Tetragonal Lu2SnO from first principles

This crystal was derived from La2SnO (P4/nmm; itself a constructed crystal) by replacing La by Lu.

PBEsol: plane-wave DFT (VASP), gave the structure
HSE06: hybrid DFT (VASP), at the PBEsol geometry
SevenNet-0: machine-learned potential, relaxed for itself

Computing times, on virtual CPUs of a shared Intel Xeon server
Method | k-points | One run
PBEsol (VASP) | 9×9×4 | not given
OFR2 (VASP) | 9×9×4 | not given
r2SCAN (GPAW) | 9×9×4 | 7.2 min on 8 CPUs
HSE06 (VASP) | 8×8×4 | not given
SevenNet-0 | n/a | under 1 s on 1 CPU
One run is the wall time to compute the 8-atom cell from scratch, at fixed geometry with those k-points, plus any analysis of its bands, orbitals and charges, which differs between methods. HSE06 (VASP) takes its exact exchange from every second k-point along each axis.

HSE06 tends to make a metal's bands too wide and its moments too large, so a GGA is often nearer to measurement. The density of states is a broadened average over interpolated bands, and can be 20% or more from the value at the Fermi level itself.

Formation energy (eV/atom): PBEsol gives −1.886, SevenNet-0 gives −1.873
Volume per atom (Å³): PBEsol gives 20.07, SevenNet-0 gives 20.73
Density of states at E_F (states/eV per atom): PBEsol gives 0.17, HSE06 gives 0.09

It has no band gap in PBEsol, and the states at the Fermi level are mainly Lu d and Sn p. It has none in HSE06 either.

At 0 K, SevenNet-0 finds a vibration that is very soft or unstable.

{"space_group": "P4/nmm (No. 129, origin choice 1)", "abc_angstrom": [4.358, 4.358, 8.454], "angles": [90, 90, 90], "sites": [["O", "2c", 0.5, 0, 0.0714], ["Sn", "2c", 0, 0.5, 0.2997], ["Lu", "2a", 0, 0, 0], ["Lu", "2c", 0.5, 0, 0.3337]]}